Relaxed structures: R-3m NaHF2(01-12) on Ia-3 Sc2O3(100)

6 cells of NaHF2(01-12) on 1 of Sc2O3(100), with [01-1-1] along [001]; the film is strained by −0.9% and −2.3% in the plane and +3.3% along its normal. The learned potential PET-MAD placed the film on the substrate, for up to three pairs of terminations. DFT then relaxed up to 6 Å on each side of the interface, with the rest of the substrate held and the rest of the film rigid, and the same atoms of each slab alone.

The interface (84 F, 42 H, 42 Na, 96 O and 64 Sc atoms), relaxed in r2SCAN+rVV10:
328
Lattice="9.8413 0 0 0 9.8413 0 0 0 53.76" pbc="T T F"
O 8.388 6.138 6.916
Sc 4.569 7.184 8.106
Sc 9.37 7.322 8.079
Sc 7.641 4.934 8.294
Sc 2.415 0.118 8.435
O 1.343 8.156 8.628
O 3.66 1.528 8.922
O 6.145 6.564 8.898
O 8.879 3.501 8.984
O 3.496 5.941 9.017
O 6.584 0.968 9.113
O 3.908 8.7 9.131
O 8.446 8.693 9.078
O 6.215 3.91 9.376
O 1.175 1.056 9.533
O 8.749 6.106 9.573
Sc 5.095 0.454 10.127
Sc 7.415 2.397 10.088
Sc 5.031 5.153 10.319
Sc 2.434 7.289 10.308
Sc 2.573 2.319 10.416
Sc 7.355 7.495 10.38
Sc 9.763 9.535 10.368
Sc 9.694 4.529 10.477
O 1.097 6.072 11.23
O 8.801 1.177 11.292
O 3.891 3.724 11.26
O 5.934 8.697 11.26
O 1.532 8.728 11.538
O 3.427 1.044 11.627
O 1.197 3.401 11.588
O 6.449 6.015 11.611
O 6.106 1.559 11.689
O 8.313 3.835 11.674
O 3.746 6.428 11.682
O 8.649 8.365 11.772
Sc 7.33 0.061 12.423
Sc 2.495 4.914 12.409
Sc 4.619 2.433 12.773
Sc 9.478 2.442 12.776
Sc 0.35 7.385 12.773
Sc 5.262 7.389 12.755
Sc 7.369 4.925 13.133
Sc 2.473 9.826 13.11
O 1.17 1.522 13.826
O 6.091 3.399 13.826
O 8.671 6.442 13.826
O 3.75 8.32 13.826
O 8.32 1.066 13.931
O 3.399 3.855 13.931
O 1.522 5.987 13.931
O 6.442 8.775 13.931
O 3.855 1.17 14.282
O 8.775 3.75 14.282
O 5.987 6.091 14.282
O 1.066 8.671 14.282
Sc 0 0.351 15.221
Sc 2.46 2.46 15.221
Sc 7.381 2.46 15.221
Sc 4.921 4.57 15.221
Sc 0 5.272 15.221
Sc 2.46 7.381 15.221
Sc 7.381 7.381 15.221
Sc 4.921 9.49 15.221
O 5.987 1.17 16.159
O 1.066 3.75 16.159
O 3.855 6.091 16.159
O 8.775 8.671 16.159
O 1.522 1.066 16.511
O 6.442 3.855 16.511
O 8.32 5.987 16.511
O 3.399 8.775 16.511
O 8.671 1.522 16.615
O 3.75 3.399 16.615
O 1.17 6.442 16.615
O 6.091 8.32 16.615
Sc 7.381 0 17.33
Sc 2.46 4.921 17.33
Sc 0.351 2.46 17.681
Sc 5.272 2.46 17.681
Sc 4.57 7.381 17.681
Sc 9.49 7.381 17.681
Sc 2.46 0 18.032
Sc 7.381 4.921 18.032
O 3.75 1.522 18.747
O 8.671 3.399 18.747
O 6.091 6.442 18.747
O 1.17 8.32 18.747
O 6.442 1.066 18.851
O 1.522 3.855 18.851
O 3.399 5.987 18.851
O 8.32 8.775 18.851
O 1.066 1.17 19.202
O 5.987 3.75 19.202
O 8.775 6.091 19.202
O 3.855 8.671 19.202
Sc 4.921 0.351 20.141
Sc 2.46 2.46 20.141
Sc 7.381 2.46 20.141
Sc 0 4.57 20.141
Sc 4.921 5.272 20.141
Sc 2.46 7.381 20.141
Sc 7.381 7.381 20.141
Sc 0 9.49 20.141
O 8.775 1.17 21.08
O 3.855 3.75 21.08
O 1.066 6.091 21.08
O 5.987 8.671 21.08
O 3.399 1.066 21.431
O 8.32 3.855 21.431
O 6.442 5.987 21.431
O 1.522 8.775 21.431
O 6.091 1.522 21.535
O 1.17 3.399 21.535
O 3.75 6.442 21.535
O 8.671 8.32 21.535
Sc 7.374 0.018 22.239
Sc 2.474 4.914 22.232
Sc 4.566 2.462 22.596
Sc 9.493 2.46 22.596
Sc 0.357 7.407 22.605
Sc 5.24 7.399 22.597
Sc 2.471 9.816 22.949
Sc 7.377 4.95 22.966
O 1.175 1.501 23.644
O 6.09 3.444 23.623
O 1.533 5.996 23.712
O 3.734 8.308 23.651
O 8.302 1.091 23.758
O 3.384 3.831 23.758
O 8.671 6.461 23.833
O 6.422 8.804 23.755
O 3.876 1.165 24.095
O 8.776 3.776 24.12
O 5.983 6.133 24.118
O 1.033 8.675 24.093
Sc 0.166 5.296 24.928
Sc 0.002 0.334 25.044
Sc 2.497 2.371 25.034
Sc 7.359 2.512 25.002
Sc 4.881 4.637 25.041
Sc 7.282 7.556 25.009
Sc 2.46 7.463 25.192
Sc 4.799 9.458 25.163
O 1.1 3.747 25.893
O 3.707 5.983 25.951
O 8.689 8.744 25.956
O 5.966 1.182 26.063
O 3.324 8.846 26.245
O 6.414 3.9 26.306
O 1.398 1.144 26.359
O 8.606 1.62 26.425
O 3.739 3.318 26.441
O 1.065 6.348 26.434
O 6.141 8.35 26.482
Sc 7.387 9.811 27.043
Sc 2.415 4.921 27.064
Sc 0.369 2.471 27.256
Sc 5.367 2.642 27.333
Na 4.41 7.609 27.78
Na 9.792 7.612 27.943
F 6.787 1.498 28.624
O 1.384 3.752 28.568
F 3.322 5.827 28.758
F 8.39 6.019 28.799
F 8.324 9.174 28.799
H 7.89 1.97 28.905
F 8.88 2.3 29.124
F 4.589 2.913 29.172
H 1.741 3.191 29.29
H 7.627 5.631 29.489
F 3.465 8.767 29.513
H 2.418 8.554 29.603
H 7.292 8.586 29.648
H 2.469 5.749 29.791
F 1.226 8.36 29.773
Na 0.088 0.377 29.982
Na 3.762 1.053 30.061
Na 9.631 4.663 30.085
F 6.51 8.292 30.14
Na 4.745 4.858 30.208
F 1.742 1.748 30.313
F 6.97 5.061 30.298
F 1.911 5.587 30.605
F 4.701 6.523 31.879
F 4.691 0.354 31.994
F 9.709 3.565 32.034
F 9.592 6.571 31.978
F 9.628 0.161 32.13
F 4.807 3.577 32.067
Na 1.227 8.272 32.309
Na 6.023 8.368 32.382
Na 1.263 1.855 32.484
Na 6.374 5.163 32.538
H 3.758 6.661 32.465
H 8.648 6.74 32.5
H 3.664 0.227 32.554
H 8.563 0.164 32.584
Na 6.157 1.892 32.559
H 3.789 3.528 32.591
H 8.719 3.498 32.567
Na 1.348 5.146 32.649
F 2.669 0.13 33.006
F 7.527 0.193 32.987
F 7.699 3.435 33.072
F 2.777 3.464 33.078
F 2.787 6.809 33.079
F 7.618 6.892 33.065
F 0.864 1.843 34.742
F 5.784 1.843 34.742
F 0.864 5.124 34.742
F 5.784 5.124 34.742
F 0.864 8.404 34.742
F 5.784 8.404 34.742
Na 2.334 0.203 35.285
Na 7.255 0.203 35.285
H 4.793 1.843 35.285
H 9.714 1.843 35.285
Na 2.334 3.483 35.285
Na 7.255 3.483 35.285
H 4.793 5.123 35.285
H 9.714 5.123 35.285
Na 2.334 6.764 35.285
Na 7.255 6.764 35.285
H 4.793 8.404 35.285
H 9.714 8.404 35.285
F 3.809 1.842 35.831
F 8.729 1.842 35.831
F 3.809 5.123 35.831
F 8.729 5.123 35.831
F 3.809 8.403 35.831
F 8.729 8.403 35.831
F 1.989 0.203 37.509
F 6.909 0.203 37.509
F 1.989 3.484 37.509
F 6.909 3.484 37.509
F 1.989 6.764 37.509
F 6.909 6.764 37.509
H 0.998 0.203 38.052
H 5.918 0.203 38.052
Na 3.459 1.843 38.053
Na 8.38 1.843 38.053
H 0.998 3.483 38.052
H 5.918 3.483 38.052
Na 3.459 5.123 38.053
Na 8.38 5.123 38.053
H 0.998 6.763 38.052
H 5.918 6.763 38.052
Na 3.459 8.404 38.053
Na 8.38 8.404 38.053
F 0.013 0.202 38.598
F 4.934 0.202 38.598
F 0.013 3.483 38.598
F 4.934 3.483 38.598
F 0.013 6.763 38.598
F 4.934 6.763 38.598
F 3.114 1.843 40.276
F 8.034 1.843 40.276
F 3.114 5.124 40.276
F 8.034 5.124 40.276
F 3.114 8.404 40.276
F 8.034 8.404 40.276
Na 4.584 0.203 40.82
Na 9.505 0.203 40.82
H 2.123 1.843 40.819
H 7.043 1.843 40.819
Na 4.584 3.483 40.82
Na 9.505 3.483 40.82
H 2.123 5.123 40.819
H 7.043 5.123 40.819
Na 4.584 6.764 40.82
Na 9.505 6.764 40.82
H 2.123 8.404 40.819
H 7.043 8.404 40.819
F 1.138 1.842 41.365
F 6.059 1.842 41.365
F 1.138 5.123 41.365
F 6.059 5.123 41.365
F 1.138 8.403 41.365
F 6.059 8.403 41.365
F 4.253 0.203 43.064
F 9.174 0.203 43.064
F 4.253 3.484 43.064
F 9.174 3.484 43.064
F 4.253 6.764 43.064
F 9.174 6.764 43.064
H 3.239 0.204 43.567
H 8.16 0.204 43.567
Na 0.772 1.843 43.62
Na 5.692 1.843 43.62
H 3.239 3.485 43.567
H 8.16 3.485 43.567
Na 0.772 5.123 43.62
Na 5.692 5.123 43.62
H 3.239 6.765 43.567
H 8.16 6.765 43.567
Na 0.772 8.403 43.62
Na 5.692 8.403 43.62
F 2.235 0.203 44.081
F 7.156 0.203 44.081
F 2.235 3.484 44.081
F 7.156 3.484 44.081
F 2.235 6.764 44.081
F 7.156 6.764 44.081
F 0.519 1.845 45.918
F 5.44 1.845 45.918
F 0.519 5.125 45.918
F 5.44 5.125 45.918
F 0.519 8.406 45.918
F 5.44 8.406 45.918
Na 1.988 0.205 46.314
Na 6.909 0.205 46.314
Na 1.988 3.485 46.314
Na 6.909 3.485 46.314
Na 1.988 6.766 46.314
Na 6.909 6.766 46.314
H 4.357 1.845 46.403
H 9.278 1.845 46.403
H 4.357 5.126 46.403
H 9.278 5.126 46.403
H 4.357 8.406 46.403
H 9.278 8.406 46.403
F 3.362 1.846 46.833
F 8.282 1.846 46.833
F 3.362 5.127 46.833
F 8.282 5.127 46.833
F 3.362 8.407 46.833
F 8.282 8.407 46.833

The strained slab of R-3m NaHF2(01-12) alone (84 F, 42 H and 42 Na atoms), relaxed in r2SCAN+rVV10:
168
Lattice="9.8413 0 0 0 9.8413 0 0 0 30.72" pbc="T T F"
F 3.551 1.899 6.584
F 8.472 1.9 6.584
F 3.551 5.18 6.584
F 8.472 5.18 6.584
F 3.551 8.46 6.584
F 8.471 8.461 6.585
H 2.563 1.9 7.016
H 7.484 1.9 7.016
H 2.563 5.181 7.016
H 7.484 5.18 7.016
H 2.563 8.461 7.016
H 7.484 8.461 7.016
Na 0.012 0.259 7.111
Na 4.932 0.259 7.111
Na 0.012 3.54 7.111
Na 4.932 3.54 7.111
Na 0.012 6.82 7.111
Na 4.932 6.82 7.111
F 1.471 1.9 7.51
F 6.391 1.899 7.51
F 1.471 5.18 7.51
F 6.391 5.18 7.51
F 1.471 8.461 7.51
F 6.391 8.46 7.51
F 4.668 0.259 9.335
F 9.589 0.259 9.335
F 4.668 3.54 9.335
F 9.588 3.54 9.335
F 4.668 6.82 9.335
F 9.588 6.82 9.335
Na 1.207 1.899 9.8
Na 6.127 1.899 9.8
Na 1.207 5.18 9.8
Na 6.127 5.18 9.8
Na 1.207 8.46 9.8
Na 6.127 8.46 9.8
H 3.658 0.26 9.85
H 8.579 0.26 9.851
H 3.659 3.539 9.851
H 8.579 3.54 9.851
H 3.658 6.82 9.851
H 8.579 6.82 9.851
F 2.646 0.259 10.352
F 7.566 0.259 10.352
F 2.646 3.54 10.352
F 7.566 3.54 10.352
F 2.646 6.82 10.352
F 7.566 6.82 10.352
F 0.833 1.9 12.049
F 5.754 1.9 12.049
F 0.833 5.18 12.049
F 5.754 5.18 12.049
F 0.833 8.461 12.049
F 5.754 8.461 12.049
Na 2.304 0.26 12.592
Na 7.224 0.26 12.592
H 4.763 1.899 12.592
H 9.684 1.899 12.592
Na 2.304 3.54 12.592
Na 7.224 3.54 12.592
H 4.763 5.18 12.592
H 9.684 5.18 12.592
Na 2.304 6.82 12.592
Na 7.224 6.82 12.592
H 4.763 8.46 12.592
H 9.684 8.46 12.592
F 3.778 1.899 13.138
F 8.699 1.899 13.138
F 3.778 5.18 13.138
F 8.699 5.18 13.138
F 3.778 8.46 13.138
F 8.699 8.46 13.138
F 1.958 0.26 14.816
F 6.879 0.26 14.816
F 1.958 3.54 14.816
F 6.879 3.54 14.816
F 1.958 6.821 14.816
F 6.879 6.821 14.816
H 0.967 0.259 15.359
H 5.888 0.259 15.359
Na 3.429 1.9 15.359
Na 8.349 1.9 15.359
H 0.967 3.54 15.359
H 5.888 3.54 15.359
Na 3.429 5.18 15.359
Na 8.349 5.18 15.359
H 0.967 6.82 15.359
H 5.888 6.82 15.359
Na 3.429 8.461 15.359
Na 8.349 8.461 15.359
F 4.903 0.259 15.905
F 9.824 0.259 15.905
F 4.903 3.539 15.905
F 9.824 3.539 15.905
F 4.903 6.82 15.905
F 9.824 6.82 15.905
F 3.083 1.9 17.583
F 8.004 1.9 17.583
F 3.083 5.18 17.583
F 8.004 5.18 17.583
F 3.083 8.461 17.583
F 8.004 8.461 17.583
Na 4.553 0.26 18.127
Na 9.474 0.26 18.127
H 2.092 1.899 18.126
H 7.013 1.899 18.126
Na 4.553 3.54 18.127
Na 9.474 3.54 18.127
H 2.092 5.18 18.126
H 7.013 5.18 18.126
Na 4.553 6.82 18.127
Na 9.474 6.82 18.127
H 2.092 8.46 18.126
H 7.013 8.46 18.126
F 1.107 1.899 18.672
F 6.028 1.899 18.672
F 1.107 5.18 18.672
F 6.028 5.18 18.672
F 1.107 8.46 18.672
F 6.028 8.46 18.672
F 4.223 0.26 20.371
F 9.143 0.26 20.371
F 4.223 3.541 20.371
F 9.143 3.541 20.371
F 4.223 6.821 20.371
F 9.143 6.821 20.371
H 3.209 0.261 20.874
H 8.13 0.261 20.874
Na 0.741 1.899 20.927
Na 5.662 1.899 20.927
H 3.209 3.541 20.874
H 8.13 3.541 20.874
Na 0.741 5.18 20.927
Na 5.662 5.18 20.927
H 3.209 6.822 20.874
H 8.13 6.822 20.874
Na 0.741 8.46 20.927
Na 5.662 8.46 20.927
F 2.205 0.26 21.388
F 7.125 0.26 21.388
F 2.205 3.54 21.388
F 7.125 3.54 21.388
F 2.205 6.821 21.388
F 7.125 6.821 21.388
F 0.488 1.902 23.225
F 5.409 1.902 23.225
F 0.488 5.182 23.225
F 5.409 5.182 23.225
F 0.488 8.463 23.225
F 5.409 8.463 23.225
Na 1.958 0.262 23.621
Na 6.878 0.262 23.621
Na 1.958 3.542 23.621
Na 6.878 3.542 23.621
Na 1.958 6.822 23.621
Na 6.878 6.822 23.621
H 4.327 1.902 23.71
H 9.247 1.902 23.71
H 4.327 5.183 23.71
H 9.247 5.183 23.71
H 4.327 8.463 23.71
H 9.247 8.463 23.71
F 3.331 1.903 24.14
F 8.252 1.903 24.14
F 3.331 5.183 24.14
F 8.252 5.183 24.14
F 3.331 8.464 24.14
F 8.252 8.464 24.14

The interface (84 F, 42 H, 42 Na, 96 O and 64 Sc atoms), relaxed in r2SCAN+rVV10:
328
Lattice="9.8413 0 0 0 9.8413 0 0 0 53.76" pbc="T T F"
O 6.272 3.726 6.799
O 8.486 6.121 6.797
Sc 7.379 4.925 7.914
Sc 5.436 2.523 7.957
Sc 9.33 7.316 7.961
Sc 2.461 0.001 8.367
O 3.631 1.706 8.646
O 1.294 8.139 8.644
O 6.395 1.089 8.947
O 8.369 8.752 8.948
O 8.736 3.509 8.953
O 6.023 6.335 8.951
O 1.22 0.989 9.453
O 6.046 3.674 9.469
O 8.712 6.167 9.469
O 3.703 8.853 9.454
Sc 7.507 2.391 10.12
Sc 7.256 7.45 10.121
Sc 5.036 0.363 10.225
Sc 9.727 9.479 10.226
Sc 2.496 2.328 10.319
Sc 9.573 4.614 10.34
Sc 5.191 5.227 10.341
Sc 2.428 7.515 10.32
O 3.816 3.744 11.145
O 1.106 6.099 11.145
O 8.817 1.152 11.203
O 5.946 8.691 11.204
O 3.425 1.072 11.526
O 1.144 3.413 11.455
O 3.778 6.429 11.455
O 1.496 8.77 11.526
O 8.262 3.804 11.607
O 6.502 6.04 11.606
O 6.117 1.499 11.654
O 8.647 8.345 11.654
Sc 2.46 4.919 12.272
Sc 7.38 0 12.357
Sc 9.483 2.446 12.688
Sc 4.604 2.463 12.683
Sc 0.318 7.379 12.683
Sc 5.28 7.397 12.688
Sc 2.46 0 13.057
Sc 7.38 4.921 13.089
O 1.17 1.522 13.748
O 6.091 3.399 13.748
O 8.671 6.442 13.748
O 3.75 8.32 13.748
O 8.32 1.066 13.852
O 3.399 3.855 13.852
O 1.522 5.987 13.852
O 6.442 8.775 13.852
O 3.855 1.17 14.204
O 8.775 3.75 14.204
O 5.987 6.091 14.204
O 1.066 8.671 14.204
Sc 0 0.351 15.142
Sc 2.46 2.46 15.142
Sc 7.381 2.46 15.142
Sc 4.921 4.57 15.142
Sc 0 5.272 15.142
Sc 2.46 7.381 15.142
Sc 7.381 7.381 15.142
Sc 4.921 9.49 15.142
O 5.987 1.17 16.081
O 1.066 3.75 16.081
O 3.855 6.091 16.081
O 8.775 8.671 16.081
O 1.522 1.066 16.432
O 6.442 3.855 16.432
O 8.32 5.987 16.432
O 3.399 8.775 16.432
O 8.671 1.522 16.537
O 3.75 3.399 16.537
O 1.17 6.442 16.537
O 6.091 8.32 16.537
Sc 7.381 0 17.252
Sc 2.46 4.921 17.252
Sc 0.351 2.46 17.603
Sc 5.272 2.46 17.603
Sc 4.57 7.381 17.603
Sc 9.49 7.381 17.603
Sc 2.46 0 17.954
Sc 7.381 4.921 17.954
O 3.75 1.522 18.669
O 8.671 3.399 18.669
O 6.091 6.442 18.669
O 1.17 8.32 18.669
O 6.442 1.066 18.773
O 1.522 3.855 18.773
O 3.399 5.987 18.773
O 8.32 8.775 18.773
O 1.066 1.17 19.124
O 5.987 3.75 19.124
O 8.775 6.091 19.124
O 3.855 8.671 19.124
Sc 4.921 0.351 20.063
Sc 2.46 2.46 20.063
Sc 7.381 2.46 20.063
Sc 0 4.57 20.063
Sc 4.921 5.272 20.063
Sc 2.46 7.381 20.063
Sc 7.381 7.381 20.063
Sc 0 9.49 20.063
O 8.775 1.17 21.002
O 3.855 3.75 21.002
O 1.066 6.091 21.002
O 5.987 8.671 21.002
O 3.399 1.066 21.353
O 8.32 3.855 21.353
O 6.442 5.987 21.353
O 1.522 8.775 21.353
O 6.091 1.522 21.457
O 1.17 3.399 21.457
O 3.75 6.442 21.457
O 8.671 8.32 21.457
Sc 7.378 0.004 22.135
Sc 2.464 4.911 22.108
Sc 4.553 2.423 22.531
Sc 9.52 2.458 22.534
Sc 0.36 7.406 22.522
Sc 5.252 7.379 22.529
Sc 2.451 0.007 22.882
Sc 7.387 4.919 22.933
O 1.182 1.512 23.59
O 3.331 3.801 23.607
O 1.584 6.008 23.607
O 3.737 8.328 23.584
O 6.414 8.802 23.646
O 8.347 1.042 23.658
O 6.068 3.404 23.716
O 8.713 6.427 23.727
O 3.866 1.142 24.032
O 1.041 8.684 24.025
O 8.748 3.742 24.059
O 6.036 6.099 24.055
Sc 4.697 4.561 24.838
Sc 7.411 2.274 24.887
Sc 0.237 5.243 24.86
Sc 7.371 7.58 24.863
Sc 2.414 7.419 25.008
Sc 0.056 0.366 25.05
Sc 2.531 2.377 25.101
Sc 4.838 9.468 25.059
O 6.12 1.028 25.782
O 1.094 3.718 25.827
O 3.836 6.1 25.76
O 8.646 8.799 25.863
O 3.824 3.481 26.241
O 1.094 6.399 26.246
O 1.452 1.112 26.313
O 6.122 8.212 26.338
O 3.409 8.662 26.34
O 8.611 1.637 26.411
Sc 7.332 9.837 26.964
Sc 2.472 4.898 27.108
Sc 4.498 7.241 27.277
Sc 0.448 2.518 27.376
Na 1.528 8.073 27.919
O 1.63 3.672 28.449
O 3.169 6.336 28.354
F 5.934 0.099 28.701
F 5.982 6.67 28.717
F 8.734 3.218 28.774
F 8.419 9.818 28.9
H 9.568 0.445 29.018
F 0.651 0.937 29.057
F 5.884 3.612 29.409
H 4.846 0.361 29.468
Na 7.131 1.88 29.639
Na 7.427 5.124 29.689
Na 2.571 2.177 29.816
H 9.483 3.696 29.825
H 4.895 3.762 29.919
H 5.172 6.762 29.892
F 0.878 7.327 29.888
Na 6.931 8.331 29.982
F 4.138 0.571 30.147
Na 2.081 5.335 30.085
H 9.707 7.148 30.069
F 8.521 6.911 30.301
F 3.91 3.85 30.49
F 9.758 4.1 30.7
F 4.943 7.131 30.779
F 7.303 1.936 31.88
F 7.165 5.146 32.008
F 2.308 2.003 32.084
F 7.202 8.702 32.131
F 2.283 5.33 32.315
F 2.337 8.566 32.301
H 6.257 1.972 32.494
Na 3.75 0.36 32.554
H 1.318 2 32.62
Na 8.681 3.634 32.647
H 6.203 5.205 32.599
Na 8.575 6.902 32.589
Na 8.703 0.355 32.702
Na 3.742 3.671 32.668
Na 3.775 6.932 32.666
H 1.342 8.528 32.678
H 6.192 8.657 32.707
H 1.251 5.331 32.779
F 5.324 1.991 33.045
F 0.211 8.522 33.134
F 0.303 1.991 33.156
F 0.214 5.318 33.228
F 5.24 5.265 33.206
F 5.219 8.632 33.221
F 3.371 0.364 34.874
F 8.292 0.364 34.874
F 3.371 3.644 34.874
F 8.292 3.644 34.874
F 3.371 6.924 34.874
F 8.292 6.924 34.874
H 2.38 0.363 35.417
H 7.301 0.363 35.417
Na 4.842 2.003 35.417
Na 9.762 2.003 35.417
H 2.38 3.643 35.417
H 7.301 3.643 35.417
Na 4.842 5.284 35.417
Na 9.762 5.284 35.417
H 2.38 6.924 35.417
H 7.301 6.924 35.417
Na 4.842 8.564 35.417
Na 9.762 8.564 35.417
F 1.396 0.363 35.963
F 6.316 0.363 35.963
F 1.396 3.643 35.963
F 6.316 3.643 35.963
F 1.396 6.924 35.963
F 6.316 6.924 35.963
F 4.496 2.004 37.641
F 9.417 2.004 37.641
F 4.496 5.284 37.641
F 9.417 5.284 37.641
F 4.496 8.565 37.641
F 9.417 8.565 37.641
Na 1.046 0.363 38.184
Na 5.967 0.363 38.184
H 3.505 2.003 38.184
H 8.426 2.003 38.184
Na 1.046 3.644 38.184
Na 5.967 3.644 38.184
H 3.505 5.284 38.184
H 8.426 5.284 38.184
Na 1.046 6.924 38.184
Na 5.967 6.924 38.184
H 3.505 8.564 38.184
H 8.426 8.564 38.184
F 2.521 2.003 38.73
F 7.441 2.003 38.73
F 2.521 5.283 38.73
F 7.441 5.283 38.73
F 2.521 8.564 38.73
F 7.441 8.564 38.73
F 0.701 0.364 40.408
F 5.621 0.364 40.408
F 0.701 3.644 40.408
F 5.621 3.644 40.408
F 0.701 6.924 40.408
F 5.621 6.924 40.408
H 4.63 0.363 40.951
H 9.551 0.363 40.951
Na 2.171 2.003 40.952
Na 7.092 2.003 40.952
H 4.63 3.643 40.951
H 9.551 3.643 40.951
Na 2.171 5.284 40.952
Na 7.092 5.284 40.952
H 4.63 6.924 40.951
H 9.551 6.924 40.951
Na 2.171 8.564 40.952
Na 7.092 8.564 40.952
F 3.646 0.363 41.497
F 8.566 0.363 41.497
F 3.646 3.643 41.497
F 8.566 3.643 41.497
F 3.646 6.924 41.497
F 8.566 6.924 41.497
F 1.84 2.004 43.196
F 6.761 2.004 43.196
F 1.84 5.285 43.196
F 6.761 5.285 43.196
F 1.84 8.565 43.196
F 6.761 8.565 43.196
H 0.826 2.005 43.699
H 5.747 2.005 43.699
H 0.826 5.285 43.699
H 5.747 5.285 43.699
H 0.826 8.566 43.699
H 5.747 8.566 43.699
Na 3.279 0.363 43.751
Na 8.2 0.363 43.751
Na 3.279 3.643 43.751
Na 8.2 3.643 43.751
Na 3.279 6.924 43.751
Na 8.2 6.924 43.751
F 4.743 2.004 44.213
F 9.664 2.004 44.213
F 4.743 5.284 44.213
F 9.664 5.284 44.213
F 4.743 8.565 44.213
F 9.664 8.565 44.213
F 3.027 0.365 46.05
F 7.947 0.365 46.05
F 3.027 3.646 46.05
F 7.947 3.646 46.05
F 3.027 6.926 46.05
F 7.947 6.926 46.05
Na 4.496 2.006 46.446
Na 9.416 2.006 46.446
Na 4.496 5.286 46.446
Na 9.416 5.286 46.446
Na 4.496 8.566 46.446
Na 9.416 8.566 46.446
H 1.944 0.366 46.535
H 6.865 0.366 46.535
H 1.944 3.646 46.535
H 6.865 3.646 46.535
H 1.944 6.927 46.535
H 6.865 6.927 46.535
F 0.949 0.366 46.965
F 5.869 0.366 46.965
F 0.949 3.647 46.965
F 5.869 3.647 46.965
F 0.949 6.927 46.965
F 5.869 6.927 46.965
